Relaxed structures from a DFT study of gaseous P(NMe2); name: (dimethylamido)phosphorus

They can include metastable forms and fragments. An ion may have rearranged or come apart. Learned potentials proposed many of the starting structures.

The neutral form of P(NMe2) (2 C, 6 H, 1 N and 1 P atoms, singlet), relaxed in ωB97X-D3(BJ):
10
pbc="F F F"
P -1.453 -1.699 0.251
C -0.785 0.948 0.075
N -0.393 -0.459 0.068
C 1.044 -0.644 -0.12
H -1.861 1.018 0.218
H -0.51 1.422 -0.874
H -0.273 1.479 0.885
H 1.598 -0.149 0.685
H 1.361 -0.207 -1.073
H 1.271 -1.708 -0.116

The cation of P(NMe2) (2 C, 6 H, 1 N and 1 P atoms, charge +1, doublet), relaxed in ωB97X-D3(BJ):
10
pbc="F F F"
P -1.406 -1.655 0.247
C -0.811 0.964 0.077
N -0.386 -0.454 0.066
C 1.068 -0.662 -0.122
H -1.888 1.031 0.224
H -0.533 1.413 -0.878
H -0.289 1.471 0.89
H 1.593 -0.158 0.69
H 1.356 -0.223 -1.079
H 1.298 -1.727 -0.114

The anion of P(NMe2) (2 C, 6 H, 1 N and 1 P atoms, charge -1, doublet), relaxed in ωB97X-D3(BJ):
10
pbc="F F F"
P 0.376 0.559 -2.198
C -0.004 1.109 0.492
N 0.321 0.128 -0.515
C -0.03 -1.208 -0.101
H 0.469 0.86 1.458
H 0.344 2.087 0.163
H -1.095 1.178 0.672
H 0.3 -1.915 -0.862
H 0.444 -1.464 0.862
H -1.123 -1.333 0.03
